Relaxed structures from a DFT study of cyclo[CH(Si)CHCHCHCH] adsorbed on Ni/Si-terminated NiSi(010) (axes b < a < c)

They can include metastable forms and reference structures, such as a clean host or a free molecule. Learned potentials proposed many of the starting structures, and made any amorphous part.

A slab (C5H5Ni40Si41), relaxed in rev-vdW-DF2 with the first 32 atoms held:
91
Lattice="11.2008 0 0 -5.6004 10.3126 0 0 0 25" pbc="T T F"
Ni 1.742 0.04 6
Ni 7.342 0.04 6
Si -0.473 0.931 6
Si 5.128 0.931 6
Ni 1.058 2.618 6
Ni 6.659 2.618 6
Si 3.273 3.509 6
Si 8.873 3.509 6
Ni 1.742 5.196 6
Ni 7.343 5.196 6
Si -0.473 6.087 6
Si 5.128 6.087 6
Ni 1.058 7.774 6
Ni 6.659 7.774 6
Si -2.328 8.666 6
Si 3.273 8.666 6
Si 2.328 1.647 7.682
Si 7.928 1.647 7.682
Ni -1.058 2.538 7.682
Ni 4.542 2.538 7.682
Si 0.473 4.225 7.682
Si 6.073 4.225 7.682
Ni -1.742 5.117 7.682
Ni 3.858 5.117 7.682
Si -3.273 6.803 7.682
Si 2.328 6.803 7.682
Ni -1.058 7.695 7.682
Ni 4.542 7.695 7.682
Si 0.473 9.382 7.682
Si 6.073 9.382 7.682
Ni -1.742 10.273 7.682
Ni 3.858 10.273 7.682
Ni 1.744 0.045 9.341
Ni 7.359 0.045 9.347
Si 5.153 0.911 9.331
Si 3.236 3.523 9.338
Si 5.113 6.135 9.346
Ni 6.657 7.811 9.347
Si -0.481 0.944 9.363
Ni 1.037 2.628 9.372
Ni 6.672 2.601 9.379
Si 8.884 3.507 9.372
Ni 1.731 5.211 9.401
Ni 7.346 5.208 9.386
Si -0.471 6.097 9.363
Ni 1.058 7.786 9.359
Si -2.302 8.676 9.357
Si 3.291 8.678 9.362
Si 5.906 4.195 10.873
Si 2.319 1.608 11.027
Ni 4.483 2.481 10.974
Ni -1.716 5.115 11.035
Ni 3.85 5.149 11.031
Si -3.192 6.891 10.971
Si 2.346 6.86 11.033
Si 0.482 9.375 11.029
Ni -1.719 10.267 11.004
Si 7.962 1.637 11.075
Ni -1.081 2.525 11.112
Si 0.414 4.223 11.067
Ni -1.051 7.692 11.108
Ni 4.525 7.722 11.077
Si 6.082 9.392 11.053
Ni 3.892 10.272 11.059
Ni 7.291 5.203 12.19
Ni 6.566 2.697 12.529
Ni 1.747 5.263 12.484
Ni 6.694 7.786 12.541
Ni 1.769 0.062 12.612
Ni 7.318 0.08 12.591
Ni 1.086 2.646 12.57
Si 3.185 3.526 12.599
Ni 1.053 7.81 12.591
Si -0.359 0.9 12.708
Si 5.191 0.885 12.665
Si 8.77 3.572 12.724
Si 5.187 6.072 12.734
Si -2.361 8.672 12.714
Si 3.179 8.668 12.726
Si -0.421 6.019 12.783
Si 6.274 4.353 14.064
C -2.039 4.133 14.549
C -1.124 5.403 14.525
H -1.557 3.314 15.105
H -0.171 5.199 15.05
C -1.917 6.448 15.237
C 7.84 4.58 15.269
H -1.538 7.457 15.41
C -3.122 6.002 15.64
H 7.614 3.943 16.143
H 7.34 6.604 16.172

A slab (C5H5Ni40Si41), relaxed in rev-vdW-DF2 with the first 32 atoms held:
91
Lattice="11.2008 0 0 -5.6004 10.3126 0 0 0 25" pbc="T T F"
Ni 1.742 0.04 6
Ni 7.342 0.04 6
Si -0.473 0.931 6
Si 5.128 0.931 6
Ni 1.058 2.618 6
Ni 6.659 2.618 6
Si 3.273 3.509 6
Si 8.873 3.509 6
Ni 1.742 5.196 6
Ni 7.343 5.196 6
Si -0.473 6.087 6
Si 5.128 6.087 6
Ni 1.058 7.774 6
Ni 6.659 7.774 6
Si -2.328 8.666 6
Si 3.273 8.666 6
Si 2.328 1.647 7.682
Si 7.928 1.647 7.682
Ni -1.058 2.538 7.682
Ni 4.542 2.538 7.682
Si 0.473 4.225 7.682
Si 6.073 4.225 7.682
Ni -1.742 5.117 7.682
Ni 3.858 5.117 7.682
Si -3.273 6.803 7.682
Si 2.328 6.803 7.682
Ni -1.058 7.695 7.682
Ni 4.542 7.695 7.682
Si 0.473 9.382 7.682
Si 6.073 9.382 7.682
Ni -1.742 10.273 7.682
Ni 3.858 10.273 7.682
Si 5.181 0.956 9.287
Ni 6.673 2.655 9.326
Si 3.262 3.535 9.328
Si -2.376 8.632 9.321
Ni 1.697 0.044 9.38
Ni 7.371 0.051 9.38
Si -0.498 0.943 9.381
Ni 1.036 2.631 9.352
Si 8.909 3.514 9.376
Ni 1.741 5.213 9.367
Ni 7.36 5.195 9.365
Si -0.459 6.073 9.355
Si 5.131 6.114 9.358
Ni 1.074 7.778 9.387
Ni 6.641 7.79 9.373
Si 3.292 8.674 9.379
Ni -1.758 10.264 10.825
Si 2.379 1.691 10.966
Si 7.915 1.688 11.01
Ni 4.546 2.543 10.951
Si 6.075 4.207 11.044
Ni 3.886 5.131 11.006
Si -3.24 6.775 11.023
Ni -1.072 7.658 11.004
Si 0.383 9.397 10.972
Ni -1.087 2.506 11.126
Si 0.479 4.184 11.054
Ni -1.695 5.095 11.077
Si 2.368 6.821 11.073
Ni 4.508 7.733 11.109
Si 6.049 9.393 11.101
Ni 3.869 10.296 11.113
Ni 1.902 0.099 12.483
Ni 1.041 7.869 12.516
Ni 7.218 0.122 12.563
Si 4.978 0.841 12.615
Ni 1.149 2.626 12.566
Ni 6.519 2.568 12.634
Ni 1.785 5.207 12.559
Ni 7.334 5.215 12.578
Si 5.244 6.072 12.622
Ni 6.737 7.8 12.555
Si 3.277 3.471 12.669
Si -0.321 6.081 12.673
Si -2.319 8.648 12.664
Si -0.27 0.854 12.802
Si 8.798 3.55 12.76
Si 3.151 8.764 12.817
Si 8.218 1.6 13.881
C 10.333 0.127 14.531
H 4.942 8.229 14.53
C 4.149 8.996 14.491
H 0.066 0.112 15.126
C 9.265 0.933 15.343
C 3.215 8.965 15.66
H 9.695 1.77 15.914
H 2.766 8.041 16.027
C 2.951 10.197 16.13
H 7.85 0.118 16.933

A slab (C5H5Ni40Si41), relaxed in rev-vdW-DF2 with the first 32 atoms held:
91
Lattice="11.2008 0 0 -5.6004 10.3126 0 0 0 25" pbc="T T F"
Ni 1.742 0.04 6
Ni 7.342 0.04 6
Si -0.473 0.931 6
Si 5.128 0.931 6
Ni 1.058 2.618 6
Ni 6.659 2.618 6
Si 3.273 3.509 6
Si 8.873 3.509 6
Ni 1.742 5.196 6
Ni 7.343 5.196 6
Si -0.473 6.087 6
Si 5.128 6.087 6
Ni 1.058 7.774 6
Ni 6.659 7.774 6
Si -2.328 8.666 6
Si 3.273 8.666 6
Si 2.328 1.647 7.682
Si 7.928 1.647 7.682
Ni -1.058 2.538 7.682
Ni 4.542 2.538 7.682
Si 0.473 4.225 7.682
Si 6.073 4.225 7.682
Ni -1.742 5.117 7.682
Ni 3.858 5.117 7.682
Si -3.273 6.803 7.682
Si 2.328 6.803 7.682
Ni -1.058 7.695 7.682
Ni 4.542 7.695 7.682
Si 0.473 9.382 7.682
Si 6.073 9.382 7.682
Ni -1.742 10.273 7.682
Ni 3.858 10.273 7.682
Si 5.2 0.939 9.296
Ni 6.681 2.653 9.347
Si 3.242 3.525 9.296
Ni 1.731 5.194 9.316
Si -0.468 6.081 9.343
Ni 1.727 0.032 9.373
Ni 7.376 0.041 9.367
Si -0.474 0.94 9.359
Ni 1.03 2.636 9.368
Si 8.892 3.51 9.381
Ni 7.348 5.231 9.385
Si 5.128 6.144 9.367
Ni 1.066 7.777 9.362
Ni 6.656 7.799 9.371
Si -2.34 8.646 9.351
Si 3.3 8.655 9.398
Si 2.391 1.673 10.937
Ni 4.543 2.565 10.904
Ni 3.881 5.089 10.949
Ni -1.688 10.281 10.89
Si 6.056 4.25 11.021
Ni -1.733 5.125 11.027
Si 2.3 6.708 10.982
Ni -1.034 7.655 11.03
Si 0.445 9.349 11.027
Si 7.915 1.651 11.057
Ni -1.095 2.518 11.142
Si 0.459 4.231 11.056
Si -3.285 6.87 11.115
Si 6.091 9.325 11.111
Ni 3.888 10.301 11.05
Ni 4.444 7.717 11.229
Ni 1.932 0.121 12.463
Ni 1.11 2.618 12.516
Ni 7.393 5.225 12.546
Ni 7.057 0.199 12.568
Ni 6.576 2.671 12.566
Ni 1.125 7.726 12.593
Si -0.288 0.839 12.737
Si 4.897 1.033 12.729
Si 3.25 3.334 12.708
Si 8.761 3.476 12.718
Ni 1.803 5.164 12.714
Si -0.385 5.989 12.687
Si 5.353 6.069 12.658
Si -2.265 8.679 12.656
Si 3.07 8.973 12.713
Ni 6.724 7.923 12.871
Si 3.333 6.586 13.64
C 4.995 10.179 14.423
C 3.74 9.286 14.483
C 6.128 9.194 14.623
C 5.658 7.909 14.892
H -4.087 9.54 14.94
C 4.158 7.879 14.965
H 2.929 9.725 15.084
H 10.621 0.62 15.233
H 6.267 7.139 15.368
H 3.82 7.612 15.981

A slab (C5H5Ni40Si41), relaxed in rev-vdW-DF2 with the first 32 atoms held:
91
Lattice="11.2008 0 0 -5.6004 10.3126 0 0 0 25" pbc="T T F"
Ni 1.742 0.04 6
Ni 7.342 0.04 6
Si -0.473 0.931 6
Si 5.128 0.931 6
Ni 1.058 2.618 6
Ni 6.659 2.618 6
Si 3.273 3.509 6
Si 8.873 3.509 6
Ni 1.742 5.196 6
Ni 7.343 5.196 6
Si -0.473 6.087 6
Si 5.128 6.087 6
Ni 1.058 7.774 6
Ni 6.659 7.774 6
Si -2.328 8.666 6
Si 3.273 8.666 6
Si 2.328 1.647 7.682
Si 7.928 1.647 7.682
Ni -1.058 2.538 7.682
Ni 4.542 2.538 7.682
Si 0.473 4.225 7.682
Si 6.073 4.225 7.682
Ni -1.742 5.117 7.682
Ni 3.858 5.117 7.682
Si -3.273 6.803 7.682
Si 2.328 6.803 7.682
Ni -1.058 7.695 7.682
Ni 4.542 7.695 7.682
Si 0.473 9.382 7.682
Si 6.073 9.382 7.682
Ni -1.742 10.273 7.682
Ni 3.858 10.273 7.682
Si -0.416 0.888 9.318
Si 8.824 3.543 9.299
Ni 1.744 5.205 9.345
Si -0.475 6.11 9.339
Si 5.122 6.103 9.347
Ni 1.057 7.789 9.329
Ni 1.761 0.049 9.4
Ni 7.343 0.034 9.354
Si 5.111 0.948 9.38
Ni 1.093 2.618 9.377
Ni 6.64 2.646 9.38
Si 3.279 3.502 9.361
Ni 7.319 5.235 9.362
Ni 6.652 7.787 9.368
Si 3.272 8.646 9.353
Si -2.333 8.697 9.353
Ni -1.037 2.513 10.837
Si 8.011 1.621 10.954
Si 0.402 4.269 10.975
Ni -1.764 5.137 10.984
Ni 3.832 5.121 11.007
Si 2.302 6.806 11.035
Ni -1.088 7.728 10.987
Si 0.464 9.38 11.016
Ni 3.901 10.23 10.991
Si 2.349 1.664 11.112
Ni 4.536 2.558 11.062
Si 6.095 4.262 11.107
Si -3.296 6.792 11.087
Ni 4.511 7.674 11.092
Si 6.092 9.305 11.101
Ni 3.908 0.011 11.15
Ni 7.384 0.079 12.51
Ni 6.757 2.619 12.509
Ni 0.906 2.686 12.509
Ni 1.705 0.074 12.611
Si 8.957 3.386 12.578
Ni 1.602 5.281 12.554
Si 5.153 6.051 12.611
Ni 1.023 7.824 12.572
Si -2.406 8.657 12.641
Si -0.462 0.899 12.659
Si 3.018 3.555 12.67
Si -0.514 6.116 12.682
Si 3.175 8.643 12.697
Ni 7.496 5.14 12.767
Ni 6.686 7.723 12.766
Si 5.284 0.864 12.864
Si 4.896 2.962 13.877
C 5.003 5.816 14.496
C 6.12 6.852 14.66
C 7.081 4.704 14.812
C 7.341 6.09 14.809
H 4.024 6.085 14.911
C 5.589 4.456 14.959
H -2.891 6.54 15.033
H 7.808 3.981 15.179
H 5.954 7.798 15.185
H 5.342 4.261 16.024

A slab (C5H5Ni40Si41), relaxed in rev-vdW-DF2 with the first 32 atoms held:
91
Lattice="11.2008 0 0 -5.6004 10.3126 0 0 0 25" pbc="T T F"
Ni 1.742 0.04 6
Ni 7.342 0.04 6
Si -0.473 0.931 6
Si 5.128 0.931 6
Ni 1.058 2.618 6
Ni 6.659 2.618 6
Si 3.273 3.509 6
Si 8.873 3.509 6
Ni 1.742 5.196 6
Ni 7.343 5.196 6
Si -0.473 6.087 6
Si 5.128 6.087 6
Ni 1.058 7.774 6
Ni 6.659 7.774 6
Si -2.328 8.666 6
Si 3.273 8.666 6
Si 2.328 1.647 7.682
Si 7.928 1.647 7.682
Ni -1.058 2.538 7.682
Ni 4.542 2.538 7.682
Si 0.473 4.225 7.682
Si 6.073 4.225 7.682
Ni -1.742 5.117 7.682
Ni 3.858 5.117 7.682
Si -3.273 6.803 7.682
Si 2.328 6.803 7.682
Ni -1.058 7.695 7.682
Ni 4.542 7.695 7.682
Si 0.473 9.382 7.682
Si 6.073 9.382 7.682
Ni -1.742 10.273 7.682
Ni 3.858 10.273 7.682
Ni 1.758 0.073 9.32
Si -0.466 0.947 9.327
Si 8.858 3.523 9.328
Si -2.331 8.69 9.336
Si 3.25 8.674 9.339
Ni 7.335 0.058 9.355
Si 5.11 0.956 9.36
Ni 1.07 2.631 9.371
Ni 6.643 2.642 9.353
Si 3.278 3.523 9.371
Ni 1.757 5.203 9.38
Ni 7.332 5.188 9.366
Si -0.453 6.069 9.355
Si 5.116 6.087 9.371
Ni 1.076 7.779 9.382
Ni 6.664 7.777 9.41
Si 6.018 9.473 10.931
Si 7.939 1.662 10.999
Ni -1.074 2.533 10.962
Si -3.156 6.726 10.982
Ni -1.015 7.702 10.956
Ni 4.499 7.722 11.009
Si 0.448 9.427 11.028
Ni -1.755 10.286 11.049
Ni 3.858 10.288 11.028
Si 2.26 1.57 11.121
Ni 4.498 2.548 11.063
Si 0.474 4.2 11.054
Si 6.07 4.239 11.091
Ni -1.708 5.064 11.069
Ni 3.888 5.118 11.121
Si 2.358 6.807 11.083
Ni 6.702 7.827 12.301
Ni 7.314 0.137 12.564
Ni 0.957 2.586 12.615
Ni 6.694 2.639 12.566
Si 3.077 3.466 12.645
Ni 1.694 5.241 12.591
Ni 1.058 7.862 12.555
Si -2.369 8.607 12.612
Si 5.18 0.937 12.691
Si 8.852 3.41 12.69
Ni 7.375 5.218 12.73
Si -0.411 6.129 12.676
Si 5.239 6.142 12.68
Ni -4.03 10.256 12.706
Si 10.636 0.912 12.796
Si 3.182 8.744 12.752
Si 5.321 8.72 13.801
C 6.362 5.204 14.624
C 5.092 6.044 14.612
H 6.263 4.125 14.78
H 4.186 5.566 15.005
C 7.372 5.97 15.324
C 5.482 7.379 15.291
H -2.82 5.609 15.528
C 6.88 7.185 15.717
H 4.788 7.71 16.079
H -3.745 7.944 16.249
